Relaxed surfaces of HfTi3N4 (Cmmm)

Miller indices refer to the conventional cell with roughly a = 6.0 Å, b = 8.5 Å, c = 3.0 Å. A slab's termination, or an adsorbate's site, needn't be the most stable one. Unless it was free, the lattice is the bulk crystal's, which may come from another functional.

A (010) slab with HfN2Ti beyond the crystal's formula (Hf4N14Ti10), relaxed in LDA:
28
Lattice="3.0153 0 0 0 6.0139 0 0 0 27.7631" pbc="T T F"
N 1.508 1.556 7.454
N 1.508 4.458 7.454
Hf 0 0 7.558
Ti 0 3.007 7.659
N 0 0 9.619
N 0 3.007 9.603
Ti 1.508 1.512 9.65
Ti 1.508 4.502 9.65
Ti 0 0 11.747
N 1.508 1.447 11.765
Hf 0 3.007 11.753
N 1.508 4.567 11.765
N 0 0 13.838
Ti 1.508 1.503 13.882
N 0 3.007 13.925
Ti 1.508 4.51 13.882
Hf 0 0 16.01
N 1.508 1.56 15.998
Ti 0 3.007 16.016
N 1.508 4.454 15.998
Ti 1.508 1.495 18.113
N 0 3.007 18.144
Ti 1.508 4.519 18.113
N 0 0 18.16
Ti 0 0 20.104
Hf 0 3.007 20.205
N 1.508 1.451 20.309
N 1.508 4.563 20.309
